Relaxed surfaces of SbNiO4 (Cmmm)

Miller indices refer to the conventional cell with roughly a = 6.3 Å, b = 6.6 Å, c = 3.1 Å. A slab's termination, or an adsorbate's site, needn't be the most stable one. Unless it was free, the lattice is the bulk crystal's, which may come from another functional.

A (010) slab (4 Ni, 16 O and 4 Sb atoms, net moment 4 μB), relaxed in r2SCAN:
24
Lattice="3.0781 0 0 0 6.3103 0 0 0 26.5138" pbc="T T F"
O 1.539 0 7.175
O 0 1.992 8.345
O 0 4.319 8.345
Sb 0 0 8.375
Ni 1.539 3.155 8.483
O 1.539 0 9.737
O 1.539 3.155 10.453
Ni 1.539 0 11.617
O 0 1.193 11.652
Sb 0 3.155 11.701
O 0 5.117 11.652
O 1.539 3.155 12.997
O 1.539 0 13.517
Sb 0 0 14.812
O 0 1.962 14.862
Ni 1.539 3.155 14.897
O 0 4.348 14.862
O 1.539 0 16.061
O 1.539 3.155 16.777
Ni 1.539 0 18.031
Sb 0 3.155 18.139
O 0 1.164 18.169
O 0 5.147 18.169
O 1.539 3.155 19.338
